Relaxed structures from a DFT study of C at the coincidence interface of Mo(110) with Si-terminated 3C-SiC(111)

They can include metastable forms and reference structures, such as a clean host or a free molecule. Learned potentials proposed many of the starting structures, and made any amorphous part.

A periodic cell (C41Mo69Si40), relaxed in r2SCAN with the first 32 atoms held:
150
Lattice="-2.7286 7.7175 0 -10.9142 0 0 0.1092 -0.5503 23.1472" pbc="T T T"
Si -10.949 0.038 20.033
Si -5.492 0.038 20.033
Si -10.917 6.227 20.016
Si -5.46 6.227 20.016
Si -8.182 1.572 20.094
Si -2.725 1.572 20.094
Si -10.912 3.148 20.081
Si -5.455 3.148 20.081
Si -8.202 4.701 20.083
Si -2.745 4.701 20.083
C -7.278 0.025 20.551
C -1.821 0.025 20.551
C -10.006 4.699 20.576
C -4.549 4.699 20.576
C -12.711 6.24 20.667
C -7.254 6.24 20.667
C -10.028 1.592 20.796
C -4.571 1.592 20.796
C -7.26 3.145 20.77
C -1.803 3.145 20.77
Mo -10.318 -0.107 22.623
Mo -4.861 -0.107 22.623
Mo -8.581 2.448 22.64
Mo -3.124 2.448 22.64
Mo -12.339 5.031 22.587
Mo -6.882 5.031 22.587
Mo -7.63 -0.115 22.688
Mo -2.173 -0.115 22.688
Mo -11.343 2.441 22.689
Mo -5.886 2.441 22.689
Mo -9.587 5.02 22.696
Mo -4.13 5.02 22.696
Mo -9.592 1.7 1.728
Mo -6.855 1.717 1.686
Mo -4.132 1.697 1.727
Mo -1.396 1.71 1.694
Mo -10.536 4.262 1.679
Mo -7.803 4.288 1.714
Mo -5.073 4.268 1.685
Mo -2.345 4.285 1.723
Mo -11.446 6.835 1.724
Mo -8.682 6.847 1.729
Mo -5.98 6.833 1.726
Mo -3.226 6.856 1.738
Mo -5.045 0.395 3.931
Mo -11.405 2.969 3.944
Mo -8.68 2.977 3.93
Mo -5.965 2.987 3.925
Mo -3.207 2.977 3.928
Mo -12.309 5.54 3.942
Mo -6.845 5.545 3.945
Mo -10.514 0.405 3.962
Mo -7.772 0.401 3.951
Mo -2.311 0.398 3.986
Mo -9.585 5.554 3.95
Mo -4.139 5.561 3.977
Mo -6.859 1.684 6.148
Mo -4.22 1.734 6.084
Mo -11.375 6.811 6.145
Mo -9.591 1.692 6.166
Mo -10.472 4.228 6.167
Mo -2.27 4.207 6.179
Mo -7.739 4.258 6.167
Mo -5.009 4.256 6.171
Mo -8.649 6.815 6.163
Mo -3.139 6.78 6.186
Mo -1.414 1.619 6.274
Mo -5.897 6.87 6.267
C -3.014 0.874 7.585
Mo -7.796 0.439 8.327
Mo -10.446 0.319 8.407
Mo -3.178 2.843 8.45
Mo -8.658 2.972 8.419
Mo -12.184 5.427 8.423
Mo -6.76 5.412 8.443
Mo -3.989 5.519 8.4
Mo -9.478 5.604 8.42
Mo -4.974 0.358 8.465
Mo -11.301 2.932 8.489
Mo -5.884 2.933 8.455
Mo -2.058 0.179 9.188
Mo -7.106 -0.072 10.601
Mo -10.014 1.636 10.625
Mo -7.363 3.226 10.636
Mo -1.921 3.296 10.646
Mo -10.206 4.642 10.615
Mo -4.789 4.72 10.61
Mo -13.054 6.307 10.611
Mo -4.61 1.707 10.663
Mo -7.492 6.279 10.666
Si -0.156 0.102 12.481
Si -8.281 1.617 12.51
Si -2.808 1.605 12.467
Si -11.034 3.161 12.52
Si -5.573 3.184 12.546
Si -8.309 4.723 12.535
Si -2.872 4.736 12.526
Si -11.046 6.262 12.493
Si -5.546 6.315 12.472
Si -5.543 0.1 12.568
C -7.374 0.081 13.141
C -10.106 1.622 13.119
C -4.631 1.645 13.139
C -7.381 3.169 13.142
C -1.929 3.176 13.123
C -10.118 4.713 13.129
C -4.668 4.735 13.138
C -12.848 6.279 13.126
C -1.919 0.102 13.15
C -7.362 6.265 13.151
Si -7.35 0.071 15.036
Si -1.894 0.08 15.032
Si -10.082 1.616 15.019
Si -4.614 1.623 15.031
Si -7.355 3.157 15.036
Si -1.899 3.161 15.018
Si -10.083 4.705 15.026
Si -4.625 4.714 15.03
Si -7.339 6.247 15.035
Si -12.809 6.253 15.019
C -9.158 0.078 15.627
C -3.7 0.08 15.639
C -6.431 1.614 15.641
C -0.975 1.622 15.64
C -9.165 3.159 15.637
C -3.704 3.167 15.64
C -11.891 4.7 15.622
C -6.43 4.694 15.635
C -9.152 6.242 15.634
C -3.696 6.249 15.638
Si -9.133 0.065 17.531
Si -3.675 0.066 17.535
Si -0.956 1.611 17.547
Si -11.865 4.69 17.53
Si -6.406 4.688 17.538
Si -9.135 6.229 17.541
Si -3.677 6.232 17.541
Si -6.413 1.607 17.551
Si -9.142 3.153 17.552
Si -3.682 3.156 17.553
C -10.931 0.067 18.141
C -5.475 0.064 18.142
C -10.952 6.232 18.11
C -5.494 6.232 18.113
C -8.23 1.617 18.171
C -2.772 1.618 18.173
C -10.953 3.139 18.167
C -5.495 3.136 18.169
C -8.202 4.685 18.16
C -2.744 4.688 18.16

A slab (C41Mo70Si40, net moment 2 μB), relaxed in r2SCAN with the first 32 atoms held:
151
Lattice="-2.7286 7.7175 0 -10.9142 0 0 0 0 34.14" pbc="T T F"
Si -5.492 0.038 13.994
Si -0.035 0.038 13.994
Si -10.912 3.148 14.042
Si -5.455 3.148 14.042
Si -8.202 4.701 14.045
Si -2.745 4.701 14.045
Si -10.917 6.227 13.978
Si -5.46 6.227 13.978
Si -8.182 1.572 14.055
Si -2.725 1.572 14.055
C -7.278 0.025 14.513
C -1.821 0.025 14.513
C -10.006 4.699 14.537
C -4.549 4.699 14.537
C -12.711 6.24 14.628
C -7.254 6.24 14.628
C -7.26 3.145 14.731
C -1.803 3.145 14.731
C -10.028 1.592 14.758
C -4.571 1.592 14.758
Mo -12.339 5.031 16.548
Mo -6.882 5.031 16.548
Mo -11.343 2.441 16.65
Mo -8.581 2.448 16.601
Mo -5.886 2.441 16.65
Mo -3.124 2.448 16.601
Mo -13.046 7.61 16.584
Mo -10.358 7.602 16.65
Mo -7.589 7.61 16.584
Mo -4.901 7.602 16.65
Mo -9.587 5.02 16.657
Mo -4.13 5.02 16.657
Si -5.511 0.048 6.502
Si -0.054 0.048 6.502
Si -8.242 1.587 6.505
Si -2.785 1.587 6.505
Si -10.969 3.136 6.501
Si -5.512 3.136 6.501
Si -8.239 4.677 6.5
Si -2.781 4.677 6.5
Si -10.966 6.224 6.502
Si -5.509 6.224 6.502
C -7.318 0.047 7.099
C -1.861 0.047 7.099
C -10.051 1.593 7.099
C -4.594 1.593 7.099
C -7.324 3.131 7.096
C -1.867 3.131 7.096
C -10.049 4.68 7.095
C -4.592 4.68 7.095
C -12.776 6.221 7.095
C -7.318 6.221 7.094
Si -7.311 0.047 8.999
Si -1.854 0.047 8.999
Si -10.044 1.594 9.001
Si -4.587 1.594 9.001
Si -7.317 3.132 8.998
Si -1.86 3.132 8.998
Si -10.041 4.679 8.997
Si -4.584 4.679 8.997
Si -12.766 6.221 8.997
Si -7.309 6.221 8.996
C -9.122 0.053 9.605
C -3.665 0.053 9.605
C -6.401 1.59 9.62
C -0.944 1.59 9.62
C -9.128 3.137 9.62
C -3.671 3.137 9.62
C -11.852 4.671 9.606
C -6.395 4.671 9.606
C -9.117 6.22 9.612
C -3.66 6.22 9.612
Si -9.112 0.05 11.498
Si -3.655 0.05 11.498
Si -6.395 1.593 11.516
Si -0.937 1.593 11.516
Si -9.121 3.139 11.52
Si -3.664 3.139 11.52
Si -11.844 4.674 11.501
Si -6.387 4.674 11.5
Si -9.115 6.217 11.507
Si -3.658 6.217 11.507
C -10.913 0.052 12.111
C -5.456 0.052 12.111
C -8.213 1.604 12.144
C -2.756 1.604 12.144
C -10.937 3.123 12.139
C -5.479 3.123 12.139
C -8.185 4.674 12.132
C -2.728 4.674 12.132
C -10.934 6.219 12.082
C -5.477 6.219 12.082
Mo -9.494 1.16 18.831
Mo -6.759 1.177 18.797
Mo -4.04 1.16 18.835
Mo -1.302 1.178 18.794
Mo -10.438 3.727 18.782
Mo -7.706 3.745 18.825
Mo -4.985 3.729 18.783
Mo -2.247 3.747 18.823
Mo -11.344 6.298 18.825
Mo -8.588 6.313 18.836
Mo -5.893 6.299 18.824
Mo -3.131 6.313 18.838
Mo -5.868 2.448 21.042
Mo -11.329 2.451 21.034
Mo -8.602 2.456 21.034
Mo -3.151 2.454 21.013
Mo -12.224 5.009 21.041
Mo -6.781 5.021 21.038
Mo -4.059 5.029 21.049
Mo -13.147 7.593 21.023
Mo -7.698 7.597 21.046
Mo -9.511 5.036 21.059
Mo -10.412 7.586 21.056
Mo -4.969 7.593 21.059
Mo -1.342 1.182 23.228
Mo -3.138 6.292 23.241
Mo -9.494 1.173 23.257
Mo -6.779 1.156 23.273
Mo -4.063 1.156 23.288
Mo -7.679 3.738 23.279
Mo -4.958 3.731 23.264
Mo -2.226 3.743 23.271
Mo -10.413 3.755 23.293
Mo -11.327 6.322 23.283
Mo -8.602 6.303 23.3
Mo -5.879 6.309 23.272
Mo -13.232 7.662 25.353
Mo -8.58 2.427 25.492
Mo -5.877 2.44 25.503
Mo -11.311 2.467 25.512
Mo -3.129 2.453 25.517
Mo -9.485 4.988 25.527
Mo -6.795 5.027 25.528
Mo -4.029 5.029 25.506
Mo -4.97 7.575 25.504
Mo -12.201 5.078 25.603
Mo -10.443 7.536 25.586
Mo -7.712 7.583 25.552
C -11.992 6.794 26.943
Mo -9.497 1.077 27.582
Mo -1.293 1.121 27.6
Mo -4.003 1.213 27.592
Mo -6.749 1.327 27.63
Mo -10.428 3.596 27.556
Mo -7.592 3.643 27.635
Mo -2.268 3.666 27.631
Mo -4.956 3.807 27.635
Mo -5.805 6.342 27.593
Mo -3.026 6.306 27.6

A slab (C41Mo70Si40, net moment 2 μB), relaxed in r2SCAN with the first 32 atoms held:
151
Lattice="-2.7286 7.7175 0 -10.9142 0 0 0 0 34.14" pbc="T T F"
Si -5.492 0.038 13.994
Si -0.035 0.038 13.994
Si -10.912 3.148 14.042
Si -5.455 3.148 14.042
Si -8.202 4.701 14.045
Si -2.745 4.701 14.045
Si -10.917 6.227 13.978
Si -5.46 6.227 13.978
Si -8.182 1.572 14.055
Si -2.725 1.572 14.055
C -7.278 0.025 14.513
C -1.821 0.025 14.513
C -10.006 4.699 14.537
C -4.549 4.699 14.537
C -12.711 6.24 14.628
C -7.254 6.24 14.628
C -7.26 3.145 14.731
C -1.803 3.145 14.731
C -10.028 1.592 14.758
C -4.571 1.592 14.758
Mo -12.339 5.031 16.548
Mo -6.882 5.031 16.548
Mo -11.343 2.441 16.65
Mo -8.581 2.448 16.601
Mo -5.886 2.441 16.65
Mo -3.124 2.448 16.601
Mo -13.046 7.61 16.584
Mo -10.358 7.602 16.65
Mo -7.589 7.61 16.584
Mo -4.901 7.602 16.65
Mo -9.587 5.02 16.657
Mo -4.13 5.02 16.657
Si -5.511 0.049 6.502
Si -0.054 0.049 6.502
Si -8.242 1.587 6.505
Si -2.785 1.587 6.505
Si -10.969 3.136 6.501
Si -5.512 3.136 6.501
Si -8.239 4.677 6.5
Si -2.781 4.677 6.5
Si -10.966 6.224 6.502
Si -5.509 6.224 6.502
C -7.318 0.047 7.099
C -1.861 0.047 7.099
C -10.051 1.594 7.099
C -4.594 1.594 7.099
C -7.324 3.131 7.096
C -1.866 3.131 7.096
C -10.049 4.68 7.095
C -4.592 4.68 7.095
C -12.776 6.221 7.094
C -7.318 6.221 7.094
Si -7.311 0.047 8.998
Si -1.854 0.047 8.998
Si -10.044 1.594 9.001
Si -4.587 1.594 9.001
Si -7.317 3.132 8.998
Si -1.86 3.132 8.998
Si -10.041 4.679 8.997
Si -4.584 4.679 8.997
Si -12.766 6.221 8.996
Si -7.309 6.221 8.996
C -9.122 0.054 9.605
C -3.665 0.054 9.605
C -6.401 1.59 9.619
C -0.944 1.59 9.619
C -9.128 3.138 9.62
C -3.671 3.137 9.62
C -11.852 4.671 9.606
C -6.395 4.671 9.606
C -9.117 6.221 9.611
C -3.66 6.221 9.612
Si -9.112 0.05 11.498
Si -3.655 0.05 11.498
Si -6.394 1.593 11.516
Si -0.937 1.593 11.516
Si -9.121 3.14 11.52
Si -3.664 3.14 11.52
Si -11.844 4.675 11.501
Si -6.387 4.675 11.5
Si -9.115 6.217 11.507
Si -3.658 6.217 11.507
C -10.913 0.053 12.111
C -5.456 0.053 12.111
C -8.213 1.605 12.144
C -2.756 1.604 12.143
C -10.937 3.124 12.139
C -5.48 3.124 12.139
C -8.185 4.675 12.132
C -2.728 4.674 12.132
C -10.934 6.219 12.082
C -5.477 6.219 12.082
Mo -9.497 1.16 18.833
Mo -6.762 1.177 18.794
Mo -4.041 1.16 18.836
Mo -1.303 1.177 18.793
Mo -10.44 3.725 18.784
Mo -7.706 3.745 18.819
Mo -4.987 3.726 18.784
Mo -2.251 3.746 18.823
Mo -11.349 6.299 18.822
Mo -8.59 6.313 18.836
Mo -5.891 6.299 18.827
Mo -3.134 6.314 18.837
Mo -11.339 2.449 21.039
Mo -8.603 2.447 21.036
Mo -3.148 2.449 21.017
Mo -5.871 2.453 21.038
Mo -12.233 5.016 21.045
Mo -9.514 5.029 21.046
Mo -6.782 5.02 21.029
Mo -13.153 7.596 21.027
Mo -7.702 7.598 21.045
Mo -4.056 5.028 21.058
Mo -10.423 7.585 21.056
Mo -4.967 7.59 21.063
Mo -6.78 1.142 23.274
Mo -9.517 1.161 23.273
Mo -4.065 1.165 23.274
Mo -1.328 1.168 23.255
Mo -10.413 3.746 23.279
Mo -7.686 3.722 23.269
Mo -4.968 3.736 23.255
Mo -2.228 3.751 23.282
Mo -11.34 6.315 23.27
Mo -8.606 6.287 23.264
Mo -5.888 6.317 23.264
Mo -3.149 6.315 23.269
Mo -8.583 2.432 25.498
Mo -5.863 2.435 25.516
Mo -11.306 2.452 25.503
Mo -3.122 2.5 25.488
Mo -12.228 5.043 25.531
Mo -9.528 5.007 25.497
Mo -6.82 5.008 25.488
Mo -4.079 5.052 25.511
Mo -13.132 7.582 25.513
Mo -10.414 7.579 25.48
Mo -4.989 7.616 25.509
Mo -7.708 7.57 25.561
Mo -6.691 1.122 27.548
Mo -1.274 1.146 27.638
Mo -9.562 1.189 27.593
Mo -10.371 3.581 27.576
Mo -7.636 3.695 27.597
Mo -5.03 3.812 27.633
Mo -2.242 3.788 27.588
Mo -3.238 6.276 27.597
Mo -6.001 6.363 27.584
Mo -3.835 1.452 27.732
C -7.754 7.535 27.754

A slab (C41Mo70Si40, net moment 1.9 μB), relaxed in r2SCAN with the first 32 atoms held:
151
Lattice="-2.7286 7.7175 0 -10.9142 0 0 0 0 34.14" pbc="T T F"
Si -5.492 0.038 13.994
Si -0.035 0.038 13.994
Si -10.912 3.148 14.042
Si -5.455 3.148 14.042
Si -8.202 4.701 14.045
Si -2.745 4.701 14.045
Si -10.917 6.227 13.978
Si -5.46 6.227 13.978
Si -8.182 1.572 14.055
Si -2.725 1.572 14.055
C -7.278 0.025 14.513
C -1.821 0.025 14.513
C -10.006 4.699 14.537
C -4.549 4.699 14.537
C -12.711 6.24 14.628
C -7.254 6.24 14.628
C -7.26 3.145 14.731
C -1.803 3.145 14.731
C -10.028 1.592 14.758
C -4.571 1.592 14.758
Mo -12.339 5.031 16.548
Mo -6.882 5.031 16.548
Mo -11.343 2.441 16.65
Mo -8.581 2.448 16.601
Mo -5.886 2.441 16.65
Mo -3.124 2.448 16.601
Mo -13.046 7.61 16.584
Mo -10.358 7.602 16.65
Mo -7.589 7.61 16.584
Mo -4.901 7.602 16.65
Mo -9.587 5.02 16.657
Mo -4.13 5.02 16.657
Si -5.511 0.049 6.502
Si -0.054 0.049 6.502
Si -8.242 1.587 6.505
Si -2.785 1.587 6.505
Si -10.969 3.136 6.501
Si -5.512 3.136 6.501
Si -8.239 4.677 6.5
Si -2.781 4.677 6.5
Si -10.966 6.224 6.502
Si -5.509 6.224 6.502
C -7.318 0.047 7.099
C -1.861 0.047 7.099
C -10.051 1.594 7.099
C -4.594 1.594 7.099
C -7.324 3.131 7.096
C -1.867 3.131 7.096
C -10.049 4.68 7.095
C -4.592 4.68 7.095
C -12.776 6.221 7.094
C -7.318 6.221 7.094
Si -7.311 0.047 8.999
Si -1.854 0.047 8.999
Si -10.044 1.594 9.001
Si -4.587 1.594 9.001
Si -7.317 3.132 8.998
Si -1.86 3.132 8.998
Si -10.041 4.679 8.997
Si -4.584 4.679 8.997
Si -12.766 6.221 8.996
Si -7.309 6.221 8.996
C -9.122 0.054 9.605
C -3.665 0.054 9.605
C -6.401 1.59 9.62
C -0.944 1.59 9.62
C -9.128 3.138 9.62
C -3.671 3.137 9.62
C -11.852 4.671 9.606
C -6.395 4.671 9.606
C -9.117 6.221 9.611
C -3.66 6.221 9.612
Si -3.655 0.05 11.498
Si -9.112 0.05 11.498
Si -6.394 1.593 11.516
Si -0.937 1.593 11.516
Si -9.121 3.14 11.52
Si -3.664 3.14 11.52
Si -11.844 4.675 11.501
Si -6.387 4.675 11.5
Si -9.115 6.217 11.507
Si -3.658 6.217 11.507
C -10.914 0.052 12.111
C -5.456 0.053 12.111
C -8.213 1.605 12.144
C -2.756 1.604 12.143
C -10.937 3.124 12.139
C -5.48 3.124 12.139
C -8.185 4.675 12.132
C -2.728 4.674 12.132
C -10.934 6.219 12.082
C -5.477 6.219 12.082
Mo -9.497 1.161 18.833
Mo -6.762 1.176 18.797
Mo -4.041 1.159 18.834
Mo -1.302 1.178 18.794
Mo -10.44 3.727 18.787
Mo -7.706 3.744 18.82
Mo -4.987 3.725 18.785
Mo -2.249 3.745 18.821
Mo -11.349 6.297 18.821
Mo -8.589 6.314 18.834
Mo -5.892 6.298 18.826
Mo -3.132 6.313 18.839
Mo -11.336 2.449 21.04
Mo -8.604 2.45 21.035
Mo -3.147 2.45 21.021
Mo -5.87 2.451 21.04
Mo -12.232 5.015 21.046
Mo -9.518 5.032 21.049
Mo -6.784 5.021 21.033
Mo -13.148 7.593 21.029
Mo -7.7 7.6 21.043
Mo -4.052 5.027 21.052
Mo -10.417 7.587 21.057
Mo -4.969 7.592 21.06
Mo -9.516 1.165 23.275
Mo -6.791 1.15 23.267
Mo -4.067 1.151 23.27
Mo -1.33 1.165 23.258
Mo -10.414 3.747 23.271
Mo -7.692 3.734 23.274
Mo -4.961 3.732 23.262
Mo -2.226 3.748 23.268
Mo -11.338 6.316 23.29
Mo -8.598 6.299 23.292
Mo -5.871 6.305 23.254
Mo -3.15 6.311 23.256
Mo -8.602 2.448 25.476
Mo -5.882 2.429 25.506
Mo -3.145 2.448 25.482
Mo -11.325 2.47 25.505
Mo -9.518 5.011 25.53
Mo -6.774 5.007 25.521
Mo -4.048 5.024 25.494
Mo -12.208 5.085 25.486
Mo -7.728 7.531 25.485
Mo -13.161 7.608 25.521
Mo -10.417 7.605 25.531
Mo -4.973 7.59 25.494
Mo -9.632 1.236 27.621
Mo -4.035 1.165 27.593
Mo -6.818 1.271 27.568
Mo -10.39 3.625 27.564
Mo -7.571 3.661 27.623
Mo -2.257 3.731 27.593
Mo -5.75 6.265 27.633
Mo -3.268 6.348 27.633
Mo -1.326 1.166 27.725
Mo -4.968 3.73 27.724
C -3.144 2.446 28.77

A slab (C41Mo70Si40, net moment 1.1 μB), relaxed in r2SCAN with the first 32 atoms held:
151
Lattice="-2.7286 7.7175 0 -10.9142 0 0 0 0 34.14" pbc="T T F"
Si -5.492 0.038 13.994
Si -0.035 0.038 13.994
Si -10.912 3.148 14.042
Si -5.455 3.148 14.042
Si -8.202 4.701 14.045
Si -2.745 4.701 14.045
Si -10.917 6.227 13.978
Si -5.46 6.227 13.978
Si -8.182 1.572 14.055
Si -2.725 1.572 14.055
C -7.278 0.025 14.513
C -1.821 0.025 14.513
C -10.006 4.699 14.537
C -4.549 4.699 14.537
C -12.711 6.24 14.628
C -7.254 6.24 14.628
C -7.26 3.145 14.731
C -1.803 3.145 14.731
C -10.028 1.592 14.758
C -4.571 1.592 14.758
Mo -12.339 5.031 16.548
Mo -6.882 5.031 16.548
Mo -11.343 2.441 16.65
Mo -8.581 2.448 16.601
Mo -5.886 2.441 16.65
Mo -3.124 2.448 16.601
Mo -13.046 7.61 16.584
Mo -10.358 7.602 16.65
Mo -7.589 7.61 16.584
Mo -4.901 7.602 16.65
Mo -9.587 5.02 16.657
Mo -4.13 5.02 16.657
C -10.054 1.591 5.706
Si -5.52 0.062 6.445
Si -2.798 1.596 6.443
Si -5.521 3.127 6.448
Si -8.228 4.692 6.439
Si -2.784 4.685 6.434
Si -10.97 6.196 6.425
Si -5.496 6.23 6.446
Si -10.926 0.115 6.587
Si -8.331 1.586 6.588
Si -10.927 3.069 6.583
C -7.36 0.045 7.033
C -1.836 0.075 7.039
C -7.36 3.12 7.037
C -1.84 3.125 7.035
C -10.038 4.648 7.04
C -12.773 6.247 7.037
C -4.6 1.596 7.066
C -4.594 4.675 7.055
C -7.316 6.236 7.051
C -10.057 1.593 7.382
Si -7.323 0.046 8.983
Si -1.85 0.055 8.988
Si -4.588 1.595 8.975
Si -7.326 3.132 8.987
Si -1.857 3.13 8.986
Si -10.037 4.672 8.985
Si -4.584 4.679 8.969
Si -12.765 6.228 8.985
Si -7.307 6.224 8.965
Si -10.047 1.595 9.181
C -9.115 0.038 9.634
C -3.663 0.054 9.57
C -6.405 1.589 9.586
C -0.963 1.593 9.648
C -3.669 3.138 9.583
C -9.121 3.153 9.649
C -11.851 4.673 9.57
C -6.398 4.671 9.566
C -9.12 6.222 9.568
C -3.66 6.223 9.579
Si -9.104 0.037 11.525
Si -3.655 0.05 11.488
Si -6.395 1.594 11.508
Si -0.956 1.593 11.544
Si -3.664 3.141 11.509
Si -9.112 3.154 11.546
Si -11.844 4.673 11.495
Si -6.385 4.676 11.487
Si -9.113 6.218 11.497
Si -3.657 6.217 11.499
C -10.915 0.05 12.103
C -5.458 0.052 12.088
C -8.21 1.605 12.135
C -2.768 1.605 12.136
C -10.938 3.126 12.129
C -5.479 3.126 12.114
C -8.177 4.685 12.121
C -2.727 4.674 12.108
C -10.927 6.209 12.073
C -5.476 6.219 12.058
Mo -9.5 1.157 18.832
Mo -6.765 1.176 18.795
Mo -4.045 1.156 18.833
Mo -1.306 1.174 18.791
Mo -10.446 3.722 18.785
Mo -7.712 3.742 18.82
Mo -4.991 3.724 18.782
Mo -2.254 3.742 18.821
Mo -11.351 6.295 18.822
Mo -8.597 6.311 18.836
Mo -5.897 6.295 18.825
Mo -3.136 6.31 18.838
Mo -11.342 2.446 21.037
Mo -8.612 2.445 21.035
Mo -5.88 2.445 21.037
Mo -3.155 2.446 21.013
Mo -12.238 5.011 21.045
Mo -6.791 5.017 21.029
Mo -13.157 7.588 21.025
Mo -7.71 7.595 21.041
Mo -9.521 5.03 21.052
Mo -4.061 5.023 21.05
Mo -10.431 7.58 21.059
Mo -4.976 7.587 21.058
Mo -1.339 1.159 23.249
Mo -6.797 1.142 23.274
Mo -4.077 1.148 23.275
Mo -9.526 1.158 23.274
Mo -10.431 3.744 23.278
Mo -7.705 3.728 23.273
Mo -4.975 3.725 23.254
Mo -2.24 3.738 23.274
Mo -11.343 6.311 23.285
Mo -8.615 6.292 23.287
Mo -5.894 6.304 23.253
Mo -3.15 6.299 23.256
Mo -11.33 2.448 25.494
Mo -8.617 2.441 25.47
Mo -5.905 2.436 25.494
Mo -3.16 2.441 25.51
Mo -12.26 5.026 25.541
Mo -9.538 5.019 25.523
Mo -6.811 5.02 25.503
Mo -4.078 5.018 25.478
Mo -13.153 7.581 25.503
Mo -10.427 7.582 25.522
Mo -7.705 7.575 25.539
Mo -4.971 7.582 25.479
Mo -1.309 1.111 27.63
Mo -9.616 1.217 27.61
Mo -4.016 1.174 27.567
Mo -6.834 1.286 27.57
Mo -10.408 3.594 27.567
Mo -7.62 3.663 27.612
Mo -2.308 3.707 27.568
Mo -5.018 3.768 27.629
Mo -5.78 6.279 27.633
Mo -3.273 6.321 27.633

A slab (C41Mo70Si40, net moment 2 μB), relaxed in r2SCAN with the first 32 atoms held:
151
Lattice="-2.7286 7.7175 0 -10.9142 0 0 0 0 34.14" pbc="T T F"
Si -5.492 0.038 13.994
Si -0.035 0.038 13.994
Si -10.912 3.148 14.042
Si -5.455 3.148 14.042
Si -8.202 4.701 14.045
Si -2.745 4.701 14.045
Si -10.917 6.227 13.978
Si -5.46 6.227 13.978
Si -8.182 1.572 14.055
Si -2.725 1.572 14.055
C -7.278 0.025 14.513
C -1.821 0.025 14.513
C -10.006 4.699 14.537
C -4.549 4.699 14.537
C -12.711 6.24 14.628
C -7.254 6.24 14.628
C -7.26 3.145 14.731
C -1.803 3.145 14.731
C -10.028 1.592 14.758
C -4.571 1.592 14.758
Mo -12.339 5.031 16.548
Mo -6.882 5.031 16.548
Mo -11.343 2.441 16.65
Mo -8.581 2.448 16.601
Mo -5.886 2.441 16.65
Mo -3.124 2.448 16.601
Mo -13.046 7.61 16.584
Mo -10.358 7.602 16.65
Mo -7.589 7.61 16.584
Mo -4.901 7.602 16.65
Mo -9.587 5.02 16.657
Mo -4.13 5.02 16.657
Si -5.511 0.048 6.502
Si -0.054 0.048 6.502
Si -8.242 1.587 6.505
Si -2.785 1.587 6.505
Si -10.97 3.136 6.501
Si -5.512 3.136 6.501
Si -8.239 4.677 6.5
Si -2.782 4.677 6.5
Si -10.966 6.224 6.502
Si -5.509 6.224 6.502
C -7.318 0.047 7.099
C -1.861 0.047 7.099
C -10.051 1.593 7.099
C -4.594 1.593 7.099
C -7.324 3.131 7.096
C -1.867 3.131 7.096
C -10.049 4.68 7.095
C -4.592 4.68 7.095
C -12.776 6.221 7.095
C -7.319 6.221 7.094
Si -7.311 0.047 8.999
Si -1.854 0.047 8.999
Si -10.044 1.594 9.001
Si -4.587 1.594 9.001
Si -7.317 3.132 8.998
Si -1.86 3.132 8.998
Si -10.041 4.679 8.997
Si -4.584 4.679 8.997
Si -12.766 6.221 8.997
Si -7.309 6.221 8.996
C -9.122 0.053 9.606
C -3.665 0.053 9.605
C -6.401 1.59 9.62
C -0.944 1.59 9.62
C -9.128 3.137 9.62
C -3.671 3.137 9.62
C -11.852 4.671 9.606
C -6.395 4.671 9.606
C -9.117 6.221 9.612
C -3.66 6.221 9.612
Si -3.655 0.05 11.498
Si -9.112 0.05 11.498
Si -6.395 1.593 11.516
Si -0.938 1.593 11.516
Si -9.121 3.14 11.52
Si -3.664 3.14 11.52
Si -11.844 4.674 11.501
Si -6.387 4.675 11.5
Si -9.115 6.217 11.507
Si -3.658 6.217 11.507
C -10.914 0.052 12.111
C -5.456 0.052 12.111
C -8.213 1.604 12.144
C -2.756 1.604 12.143
C -10.937 3.124 12.139
C -5.48 3.124 12.139
C -8.185 4.675 12.132
C -2.728 4.674 12.132
C -10.934 6.219 12.082
C -5.477 6.219 12.082
Mo -9.5 1.155 18.833
Mo -6.765 1.175 18.797
Mo -4.045 1.155 18.832
Mo -1.304 1.173 18.792
Mo -10.442 3.72 18.788
Mo -7.709 3.741 18.821
Mo -4.989 3.721 18.781
Mo -2.248 3.738 18.819
Mo -11.348 6.294 18.824
Mo -8.596 6.308 18.837
Mo -5.896 6.296 18.823
Mo -3.132 6.308 18.84
Mo -11.335 2.441 21.041
Mo -8.606 2.439 21.047
Mo -5.877 2.444 21.042
Mo -3.151 2.448 21.012
Mo -12.232 5.01 21.043
Mo -6.785 5.009 21.028
Mo -4.049 5.022 21.036
Mo -13.15 7.59 21.03
Mo -7.708 7.596 21.039
Mo -9.518 5.026 21.054
Mo -10.43 7.582 21.068
Mo -4.971 7.585 21.055
Mo -5.863 6.293 23.22
Mo -6.803 1.131 23.302
Mo -9.516 1.152 23.304
Mo -4.071 1.158 23.273
Mo -1.329 1.165 23.251
Mo -10.427 3.741 23.284
Mo -7.693 3.713 23.279
Mo -4.973 3.712 23.258
Mo -2.239 3.743 23.273
Mo -11.349 6.318 23.287
Mo -8.62 6.281 23.26
Mo -3.145 6.297 23.256
Mo -7.63 7.516 25.412
Mo -11.341 2.465 25.496
Mo -8.624 2.456 25.521
Mo -3.162 2.451 25.513
Mo -12.256 5.047 25.527
Mo -9.554 5.022 25.482
Mo -6.777 5.026 25.453
Mo -4.077 5.015 25.48
Mo -13.148 7.59 25.522
Mo -4.935 7.6 25.474
Mo -5.924 2.448 25.57
Mo -10.376 7.61 25.63
C -6.036 0.543 26.937
Mo -4.085 1.178 27.547
Mo -10.468 3.67 27.564
Mo -2.326 3.693 27.566
Mo -7.691 3.962 27.6
Mo -5.736 6.295 27.627
Mo -3.262 6.328 27.64
Mo -1.328 1.143 27.655
Mo -9.676 1.289 27.657
Mo -5.04 3.792 27.681
Mo -7.125 1.681 28.078
